Relaxed crystal structures

NbFe6Ge6 (P6/mmm), relaxed in r2SCAN:
{"group": "P6/mmm", "cell": {"a": 5.017, "c": 8.115}, "sites": [["Nb", "1a", 0, 0, 0], ["Fe", "6i", 0.5, 0, 0.2497], ["Ge", "2c", "1/3", "2/3", 0], ["Ge", "2d", "1/3", "2/3", 0.5], ["Ge", "2e", 0, 0, 0.333]]}

ScFe6Sn6 (P6/mmm), relaxed in r2SCAN:
{"group": "P6/mmm", "cell": {"a": 5.367, "c": 8.911}, "sites": [["Sc", "1a", 0, 0, 0], ["Fe", "6i", 0.5, 0, 0.2467], ["Sn", "2c", "1/3", "2/3", 0], ["Sn", "2d", "1/3", "2/3", 0.5], ["Sn", "2e", 0, 0, 0.331]]}

ScFe6Sn6 (P6/mmm), relaxed in PBE:
{"group": "P6/mmm", "cell": {"a": 5.37, "c": 8.887}, "sites": [["Sc", "1a", 0, 0, 0], ["Fe", "6i", 0.5, 0, 0.2465], ["Sn", "2c", "1/3", "2/3", 0], ["Sn", "2d", "1/3", "2/3", 0.5], ["Sn", "2e", 0, 0, 0.3313]]}

Nb4Fe3 (P6/mmm), relaxed in r2SCAN:
{"group": "P6/mmm", "cell": {"a": 4.923, "c": 5.068}, "sites": [["Fe", "3f", 0.5, 0, 0], ["Nb", "2d", "1/3", "2/3", 0.5], ["Nb", "2e", 0, 0, 0.256]]}

Ta4Fe3 (P6/mmm), relaxed in r2SCAN:
{"group": "P6/mmm", "cell": {"a": 4.877, "c": 5.091}, "sites": [["Fe", "3f", 0.5, 0, 0], ["Ta", "2d", "1/3", "2/3", 0.5], ["Ta", "2e", 0, 0, 0.2519]]}

Zr2Nb2Fe3 (P6/mmm), relaxed in r2SCAN:
{"group": "P6/mmm", "cell": {"a": 5.027, "c": 5.215}, "sites": [["Fe", "3f", 0.5, 0, 0], ["Zr", "2d", "1/3", "2/3", 0.5], ["Nb", "2e", 0, 0, 0.2534]]}

Nb2Mo2Fe3 (P6/mmm), relaxed in r2SCAN:
{"group": "P6/mmm", "cell": {"a": 4.869, "c": 4.92}, "sites": [["Fe", "3f", 0.5, 0, 0], ["Nb", "2d", "1/3", "2/3", 0.5], ["Mo", "2e", 0, 0, 0.2566]]}

Ta2V2Fe3 (P6/mmm), relaxed in r2SCAN:
{"group": "P6/mmm", "cell": {"a": 4.778, "c": 4.78}, "sites": [["Fe", "3f", 0.5, 0, 0], ["Ta", "2d", "1/3", "2/3", 0.5], ["V", "2e", 0, 0, 0.2562]]}

Ta2Mo2Fe3 (P6/mmm), relaxed in r2SCAN:
{"group": "P6/mmm", "cell": {"a": 4.867, "c": 4.89}, "sites": [["Fe", "3f", 0.5, 0, 0], ["Ta", "2d", "1/3", "2/3", 0.5], ["Mo", "2e", 0, 0, 0.2562]]}

Nb2Mo2Fe3 (P6/mmm), relaxed in PBE:
{"group": "P6/mmm", "cell": {"a": 4.848, "c": 4.884}, "sites": [["Fe", "3f", 0.5, 0, 0], ["Nb", "2d", "1/3", "2/3", 0.5], ["Mo", "2e", 0, 0, 0.2528]]}

Nb2Re2Fe3 (P6/mmm), relaxed in r2SCAN:
{"group": "P6/mmm", "cell": {"a": 4.827, "c": 4.93}, "sites": [["Fe", "3f", 0.5, 0, 0], ["Nb", "2d", "1/3", "2/3", 0.5], ["Re", "2e", 0, 0, 0.2556]]}

Nb3ReFe3 (P6/mmm), relaxed in r2SCAN:
{"group": "P6/mmm", "cell": {"a": 4.872, "c": 9.991}, "sites": [["Fe", "6i", 0.5, 0, 0.2548], ["Nb", "2c", "1/3", "2/3", 0], ["Nb", "2d", "1/3", "2/3", 0.5], ["Nb", "2e", 0, 0, 0.1273], ["Re", "2e", 0, 0, 0.3805]]}

FeGe (P6/mmm), relaxed in r2SCAN:
{"group": "P6/mmm", "cell": {"a": 4.986, "c": 4.087}, "sites": [["Fe", "3f", 0.5, 0, 0], ["Ge", "1a", 0, 0, 0], ["Ge", "2d", "1/3", "2/3", 0.5]]}

Nb2W2Fe3 (P6/mmm), relaxed in r2SCAN:
{"group": "P6/mmm", "cell": {"a": 4.85, "c": 4.985}, "sites": [["Fe", "3f", 0.5, 0, 0], ["Nb", "2d", "1/3", "2/3", 0.5], ["W", "2e", 0, 0, 0.2535]]}

ScFe6Ge6 (P6/mmm), relaxed in r2SCAN:
{"group": "P6/mmm", "cell": {"a": 5.065, "c": 8.101}, "sites": [["Sc", "1a", 0, 0, 0], ["Fe", "6i", 0.5, 0, 0.2491], ["Ge", "2c", "1/3", "2/3", 0], ["Ge", "2d", "1/3", "2/3", 0.5], ["Ge", "2e", 0, 0, 0.3414]]}
